Relaxed surfaces of CuGaMg23Cd7O32 (P1)

Miller indices refer to the conventional cell with roughly a = 11.6 Å, b = 10.3 Å, c = 10.5 Å, alpha = 59.3°, beta = 89.9°, gamma = 55.7°. A slab's termination, or an adsorbate's site, needn't be the most stable one. Unless it was free, the lattice is the bulk crystal's, which may come from another functional.

A (210) slab (14 Cd, 2 Cu, 2 Ga, 46 Mg and 64 O atoms), relaxed in r2SCAN with the first 64 atoms held:
128
Lattice="10.5159 0 0 0.0042 13.3917 0 0 0 24.1357" pbc="T T F"
O 8.635 1.807 10.036
O 8.579 4.861 9.97
O 8.621 8.467 10.044
O 8.632 11.534 10.032
Mg 0.099 1.618 10.125
Mg 5.346 1.611 10.141
O 3.356 1.773 10.083
O 3.371 4.841 10.063
Mg 0.068 5.006 10.098
Mg 5.328 4.992 10.132
Mg 0.07 8.336 10.103
Mg 5.314 8.344 10.117
O 3.345 8.503 10.099
O 3.366 11.571 10.082
Mg 0.096 11.718 10.117
Mg 5.356 11.731 10.135
Cu 3.05 13.368 10.485
O 0.707 3.339 10.913
O 5.992 3.319 10.911
O 0.724 10.011 10.929
O 5.978 10.019 10.921
Mg 7.956 10.018 11.033
Mg 2.677 3.295 11.068
Mg 7.953 3.303 11.051
O 0.473 6.661 11.122
Cd 2.721 6.659 11.088
O 5.736 6.665 11.126
Cd 7.97 6.696 11.094
Mg 2.68 10.07 11.075
O 0.309 13.36 11.134
O 5.884 13.367 11.149
Cd 8.153 13.362 11.144
Cd 0.113 3.304 13.025
O 3.114 3.305 12.992
Cd 5.355 3.308 13.014
O 8.383 3.32 12.986
Cd 0.066 9.999 13.004
Cd 5.405 10.012 13.016
O 8.366 10.005 12.991
Mg 5.335 13.345 13.044
Mg 0.077 6.66 13.068
Mg 5.32 6.659 13.074
O 3.098 10.108 13.056
Mg 0.128 13.37 13.051
O 3.345 6.682 13.192
O 8.62 6.656 13.163
O 3.374 13.264 13.302
O 8.672 13.348 13.3
Mg 2.715 1.617 13.982
Mg 7.968 1.65 14.026
Mg 2.706 4.981 14.007
Mg 7.965 4.989 14.015
O 5.998 5.107 14.046
O 5.994 8.212 14.048
Mg 2.694 8.347 14.03
Mg 7.963 8.322 14.019
Ga 2.717 11.708 13.99
Mg 7.96 11.674 14.022
O 0.753 1.509 14.085
O 5.995 1.503 14.055
O 0.736 5.118 14.066
O 0.729 8.221 14.062
O 0.841 11.798 14.078
O 6.004 11.809 14.064
O 8.411 9.987 7.246
O 2.973 3.319 7.303
O 8.445 3.421 7.324
O 3.068 10.012 7.293
O 3.405 13.368 7.349
Cd 0.091 3.301 7.37
Cd 5.15 10.031 7.411
Cd 10.506 10.038 7.361
O 8.56 13.386 7.387
Cd 5.043 3.293 7.451
O 8.533 6.575 7.479
O 3.381 6.655 7.475
Mg 5.237 6.663 7.508
Mg 10.428 6.674 7.479
Mg 10.422 13.346 7.486
Mg 5.266 13.371 7.484
O 0.715 1.495 8.222
Mg 2.681 1.569 8.186
O 5.998 1.576 8.235
Mg 7.969 1.663 8.185
Mg 2.662 5.023 8.209
Ga 7.97 4.966 8.19
O 0.698 5.144 8.233
O 6.077 5.074 8.226
O 0.709 8.205 8.223
O 5.992 8.227 8.246
Mg 2.69 8.331 8.201
Mg 7.944 8.361 8.185
Mg 2.711 11.736 8.166
Mg 7.97 11.684 8.156
O 0.741 11.819 8.223
O 6.003 11.795 8.245
O 3.399 4.737 15.761
O 3.406 8.592 15.767
O 3.353 11.592 15.769
O 3.391 1.723 15.854
O 8.629 1.773 15.891
O 8.707 4.884 15.873
O 8.697 8.442 15.877
O 8.642 11.537 15.876
Mg 5.358 11.661 15.949
Mg 0.077 1.655 15.985
Mg 5.359 1.664 15.969
Mg 0.23 5.018 16.027
Mg 5.342 4.979 15.995
Mg 0.219 8.301 16.032
Mg 5.343 8.331 15.998
Mg 0.082 11.662 16.01
Cu 8.475 6.66 16.17
Mg 2.612 3.288 16.625
Mg 2.615 10.024 16.635
O 0.747 3.289 16.73
O 6.052 3.309 16.682
Mg 7.912 3.369 16.693
O 0.757 10.029 16.729
O 6.027 10.017 16.68
Mg 7.891 9.957 16.685
Cd 7.843 13.354 16.731
Cd 2.585 -0.001 16.762
O 0.921 6.665 16.793
O 0.51 13.348 16.846
O 5.751 13.344 16.828
Cd 3.032 6.653 16.922
O 5.195 6.657 16.927

A (110) slab (14 Cd, 2 Cu, 2 Ga, 46 Mg and 64 O atoms), relaxed in r2SCAN with the first 64 atoms held:
128
Lattice="10.2872 0 0 4.9242 9.0456 0 0 0 31.6631" pbc="T T F"
Cd 1.578 0.985 11.591
O 10.419 3.653 11.623
Cd 9.158 5.587 11.591
O 7.629 8.123 11.605
Mg 9.501 8.761 11.919
O 2.957 2.704 11.958
Ga 12.18 4.254 11.966
O 10.611 7.144 11.975
Mg 6.486 3.898 12.688
Mg 14.072 8.425 12.694
O 7.584 2.259 12.806
O 4.839 6.765 12.825
Mg 9.491 2.617 13.095
Mg 6.742 7.121 13.093
O 10.369 0.863 13.167
O 7.689 5.383 13.179
O 12.468 5.188 13.505
O 4.896 0.732 13.562
Mg 3.763 2.353 13.764
Mg 11.375 6.82 13.753
O 5.02 3.83 13.986
O 12.614 8.327 14.004
Mg 6.763 1.025 14.122
Mg 4.032 5.524 14.134
O 9.558 3.453 14.829
O 6.82 7.952 14.842
Mg 1.053 0.709 14.899
Mg 8.676 5.245 14.894
O 2.585 1.865 15.206
O 10.042 6.668 15.199
Cd 8.878 8.616 15.199
Cu 11.114 4.008 15.701
O 7.051 1.678 16.002
Cd 5.917 3.617 15.962
O 4.368 6.188 15.987
Cd 13.527 8.124 15.973
Mg 8.928 2.305 16.318
Mg 6.237 6.821 16.318
O 10.025 0.669 16.372
O 7.364 5.199 16.364
Mg 3.194 1.986 17.048
Mg 10.809 6.503 17.032
O 4.276 0.326 17.24
O 11.896 4.834 17.182
Mg 3.5 5.165 17.434
Mg 6.168 0.656 17.453
O 4.446 3.436 17.581
O 12.024 7.973 17.569
O 6.558 7.755 18.048
Mg 0.544 0.359 18.123
O 9.197 3.227 18.053
Mg 8.141 4.893 18.128
O 1.759 1.863 18.404
O 9.382 6.388 18.399
Mg 11.097 3.589 18.498
Mg 8.444 8.117 18.506
O 3.585 6.022 19.206
O 6.252 1.433 19.291
Mg 5.396 3.256 19.288
Mg 13.011 7.787 19.254
O 9.526 0.069 19.598
Cd 8.389 1.991 19.643
O 6.842 4.585 19.598
Cd 5.675 6.506 19.623
O 6.038 1.072 7.331
Cd 4.998 2.913 7.339
Cd 12.585 7.521 7.342
O 3.305 5.657 7.37
O 8.997 0.071 7.59
O 6.276 4.552 7.597
Mg 7.835 1.552 7.723
Mg 5.125 6.048 7.715
O 10.756 4.183 8.398
O 8.091 8.691 8.396
Mg 2.225 1.262 8.492
Mg 9.819 5.802 8.489
Mg 12.63 4.517 8.608
Mg 9.969 9.043 8.628
O 3.337 2.812 8.755
O 10.956 7.324 8.784
O 8.167 2.608 9.306
Mg 7.077 4.244 9.339
O 5.47 7.122 9.278
Mg 14.692 8.774 9.335
O 0.685 1.24 9.625
O 8.278 5.751 9.614
Mg 10.056 2.972 9.705
Mg 7.356 7.488 9.706
O 5.161 0.863 10.425
Mg 4.321 2.64 10.499
O 12.747 5.296 10.492
Mg 11.921 7.135 10.529
O 5.755 3.968 10.809
O 13.371 8.458 10.801
Cd 7.25 1.329 10.873
Cd 4.592 5.883 10.876
Cd 2.664 1.724 20.374
O 11.387 4.234 20.38
Cd 10.272 6.159 20.381
O 8.811 8.811 20.381
Ga 5.64 0.364 20.735
O 4.105 3.291 20.738
Mg 2.963 4.879 20.697
O 11.649 7.874 20.724
Mg 10.228 0.021 21.521
Mg 7.524 4.533 21.488
O 8.619 2.903 21.578
O 5.976 7.437 21.58
Mg 10.523 3.192 21.894
O 8.726 6.024 21.903
Mg 7.874 7.807 21.922
O 1.193 1.475 21.956
O 5.926 1.345 22.243
O 3.259 5.934 22.348
Mg 4.884 3.01 22.581
Mg 12.482 7.588 22.585
Mg 7.777 1.594 22.708
Mg 5.147 6.086 22.677
O 8.767 0.007 22.756
O 6.115 4.482 22.778
Mg 2.359 1.422 23.539
Mg 9.763 5.711 23.517
O 10.549 4.014 23.624
O 8.076 8.769 23.586
O 3.414 2.948 23.827
Cd 12.538 4.699 23.892
O 11.156 7.018 23.877
Cu 9.736 8.178 23.939

A (100) slab (14 Cd, 2 Cu, 2 Ga, 46 Mg and 64 O atoms), relaxed in r2SCAN with the first 64 atoms held:
128
Lattice="10.302 0 0 4.9423 9.0476 0 0 0 31.2367" pbc="T T F"
Mg 5.718 0.269 11.641
O 4.601 1.899 11.566
Mg 3.044 4.79 11.585
O 12.219 6.402 11.592
O 7.602 0.902 11.946
O 4.904 5.427 11.94
Cd 6.035 3.493 11.959
Cd 13.657 7.998 11.965
O 1.852 0.569 12.72
Cd 10.653 3.19 12.722
O 9.477 5.089 12.726
Cd 7.958 7.693 12.693
Mg 3.31 1.901 13.045
O 2.428 3.662 13.086
Mg 10.922 6.435 13.06
O 10.033 8.197 13.151
Mg 7.897 1.563 13.815
Mg 5.215 6.087 13.804
O 6.954 3.29 13.916
O 14.569 7.815 13.938
Mg 0.554 0.261 14.192
Mg 8.165 4.795 14.195
O 9.795 1.925 14.261
O 7.107 6.464 14.3
O 4.268 1.71 14.765
Mg 2.541 4.503 14.847
O 11.899 6.242 14.764
Mg 5.222 0 14.914
O 7.107 0.32 15.144
O 4.436 4.839 15.082
Mg 5.517 3.179 15.266
Mg 13.139 7.699 15.289
O 8.972 4.49 15.948
Mg 10.063 2.847 15.997
Mg 7.388 7.387 16.023
O 6.286 9.018 15.965
Cd 2.758 1.579 16.327
O 11.942 3.492 16.321
Cd 10.424 6.034 16.345
O 9.288 8.043 16.437
Cu 7.889 1.151 16.624
O 6.122 3.289 17.11
Cd 4.755 5.585 17.119
O 13.901 7.538 17.126
Mg 7.658 4.439 17.425
Mg 4.96 8.964 17.433
O 9.443 1.71 17.495
O 6.822 6.245 17.482
Mg 12.242 4.141 18.192
Ga 9.609 8.677 18.191
O 3.72 1.248 18.315
O 11.308 5.863 18.312
Mg 12.542 7.371 18.545
Mg 4.958 2.81 18.566
O 3.798 4.416 18.741
O 11.344 8.941 18.687
O 8.645 4.317 19.147
O 5.967 8.81 19.132
Mg 9.533 2.553 19.235
Mg 6.878 7.07 19.228
O 8.819 7.493 19.429
O 11.459 2.887 19.486
Mg 2.214 1.239 19.637
Mg 9.863 5.781 19.62
O 7.904 3.836 7.187
O 5.218 8.428 7.169
Mg 9.075 2.388 7.446
Mg 6.27 6.867 7.407
Cd 1.645 0.878 7.656
Cd 9.083 5.485 7.682
O 8.11 7.349 7.67
O 10.925 2.805 7.761
O 12.686 7.16 8.45
Cd 6.322 0.408 8.45
O 5.271 2.234 8.473
Mg 6.478 3.737 8.549
Cu 3.748 5.898 8.471
O 5.577 5.512 8.635
Mg 14.196 8.421 8.61
O 8.377 1.109 8.679
Ga 11.227 3.516 9.433
O 10.239 5.119 9.549
Mg 8.461 8.048 9.459
O 2.601 0.724 9.571
Mg 3.849 2.229 9.762
Mg 11.456 6.664 9.828
O 2.65 3.805 9.935
O 10.323 8.26 10.007
O 7.519 3.67 10.333
Mg 5.739 6.409 10.441
O 4.876 8.216 10.37
Mg 8.436 1.935 10.466
O 10.387 2.341 10.685
O 7.66 6.767 10.733
Mg 1.14 0.63 10.871
Mg 8.722 5.116 10.879
Mg 6.829 0.904 20.326
O 13.323 7.076 20.335
O 5.699 2.518 20.359
Mg 4.142 5.44 20.373
O 8.681 1.546 20.737
Cd 7.124 4.12 20.714
O 6.016 6.079 20.732
Cd 14.761 8.661 20.72
O 2.949 1.174 21.472
Cd 11.723 3.795 21.472
O 10.566 5.72 21.464
Cd 9.062 8.326 21.515
Mg 4.374 2.52 21.831
O 3.514 4.292 21.85
Mg 12.005 7.046 21.819
O 11.152 8.819 21.828
Mg 9.013 2.212 22.666
Mg 6.333 6.734 22.669
Mg 1.558 0.974 22.793
O 8.039 3.935 22.768
Mg 9.188 5.471 22.786
O 5.373 8.467 22.773
O 10.878 2.565 22.989
O 8.203 7.061 22.973
Mg 6.412 0.772 23.452
O 5.318 2.306 23.513
Mg 3.716 5.287 23.475
O 12.946 6.836 23.504
Mg 6.405 3.83 23.808
Mg 14.035 8.356 23.807
O 8.217 0.964 23.919
O 5.528 5.487 23.919

A (010) slab (14 Cd, 2 Cu, 2 Ga, 46 Mg and 64 O atoms), relaxed in r2SCAN with the first 64 atoms held:
128
Lattice="10.5159 0 0 -0.019 11.5926 0 0 0 26.2635" pbc="T T F"
O 8.599 2.003 10.521
O 3.29 2.097 10.541
O 8.59 7.831 10.518
O 3.324 7.781 10.555
Mg 0.04 1.935 10.673
Mg 5.295 1.969 10.686
Mg 7.918 3.842 10.665
Ga 2.675 3.873 10.699
Mg 0.054 7.747 10.702
Mg 5.314 7.728 10.716
Mg 2.657 9.645 10.676
Mg 7.914 9.653 10.667
O 0.799 3.786 10.789
O 5.961 3.799 10.8
O 0.69 9.614 10.794
O 5.944 9.594 10.805
O 0.448 0.944 12.347
O 5.701 0.948 12.343
Cd 7.949 0.982 12.34
O 3.332 4.564 12.254
O 8.629 4.567 12.338
Mg 5.293 4.823 12.334
O 0.267 6.732 12.346
Cd 8.111 6.722 12.348
O 3.313 10.499 12.341
Mg 0.013 10.589 12.344
Mg 5.285 10.594 12.345
Cd 2.681 0.976 12.378
Mg 0.086 4.816 12.359
O 5.842 6.717 12.353
Cu 3.007 7.381 12.353
O 8.553 10.47 12.368
O 0.715 3.784 13.892
O 5.957 3.813 13.886
O 0.687 9.618 13.899
O 5.938 9.603 13.908
Mg 0.026 1.955 14.024
Mg 5.298 1.969 14.016
Mg 7.93 3.843 14.033
Mg 2.677 3.887 13.999
Mg 0.061 7.744 13.994
Mg 5.309 7.728 13.987
Mg 2.656 9.647 14.008
Mg 7.903 9.635 14.034
O 3.333 2.029 14.147
O 3.318 7.786 14.149
O 8.573 1.974 14.184
O 8.597 7.833 14.183
Mg 2.668 1.043 15.699
O 5.951 1.146 15.693
O 0.69 1.155 15.701
Cd 0.075 4.847 15.685
O 3.077 4.88 15.686
Cd 5.317 4.858 15.689
O 8.345 4.886 15.701
Mg 2.639 6.804 15.672
Mg 7.915 6.821 15.681
O 0.669 6.959 15.717
O 5.954 6.961 15.696
Cd 0.098 10.652 15.697
O 3.059 10.677 15.69
Cd 5.275 10.664 15.684
Mg 7.908 1.001 15.752
O 8.306 10.612 15.793
O 0.717 3.809 7.209
O 5.948 3.821 7.182
O 0.72 9.599 7.193
O 5.939 9.59 7.186
O 3.344 1.999 7.429
O 8.579 2.013 7.409
O 8.585 7.789 7.408
Mg 5.221 2.097 7.471
Mg 10.459 2.1 7.475
Mg 2.575 3.715 7.511
Mg 7.821 3.745 7.473
O 3.319 7.744 7.473
Mg 5.197 7.879 7.498
Mg 10.464 7.898 7.486
Mg 2.58 9.496 7.521
Mg 7.81 9.516 7.485
Mg 2.67 1.004 8.94
Mg 7.925 1.014 8.942
O 0.705 1.16 8.985
O 5.945 1.165 9.003
Cd 0.032 4.872 8.954
Cd 5.374 4.859 8.981
O 8.33 4.868 8.991
Mg 2.653 6.785 9.026
Mg 7.936 6.824 8.963
O 0.692 6.937 8.995
O 5.957 6.946 9.006
Cd 0.047 10.644 8.961
Cd 5.329 10.642 8.973
O 3.084 10.671 9.007
O 8.316 10.672 8.981
O 3.07 4.804 9.095
O 3.315 7.816 17.214
O 8.568 7.913 17.234
O 3.338 2.017 17.25
O 8.677 1.981 17.274
Mg 5.291 1.967 17.409
Mg 7.945 3.815 17.41
Mg 2.682 3.852 17.395
Mg 5.267 7.741 17.377
Mg 0.047 7.801 17.404
Mg 2.655 9.652 17.408
Ga 7.916 9.67 17.384
Mg 0.105 1.949 17.458
O 0.72 3.815 17.524
O 5.969 3.815 17.5
O 6.051 9.549 17.455
O 0.675 9.647 17.566
Cu 7.512 1.137 18.49
Mg 5.245 4.91 18.91
Mg 10.486 4.919 18.907
O 8.433 10.486 18.898
Mg 10.31 10.807 18.882
Cd 2.802 0.74 18.969
O 0.694 0.877 18.955
O 5.738 0.9 18.981
O 3.369 4.725 18.988
O 8.611 4.756 18.968
O 0.497 6.741 18.96
Cd 2.624 6.692 18.95
O 5.777 6.739 18.956
Cd 7.891 6.714 18.98
O 3.542 10.359 18.968
Mg 5.418 10.643 18.959
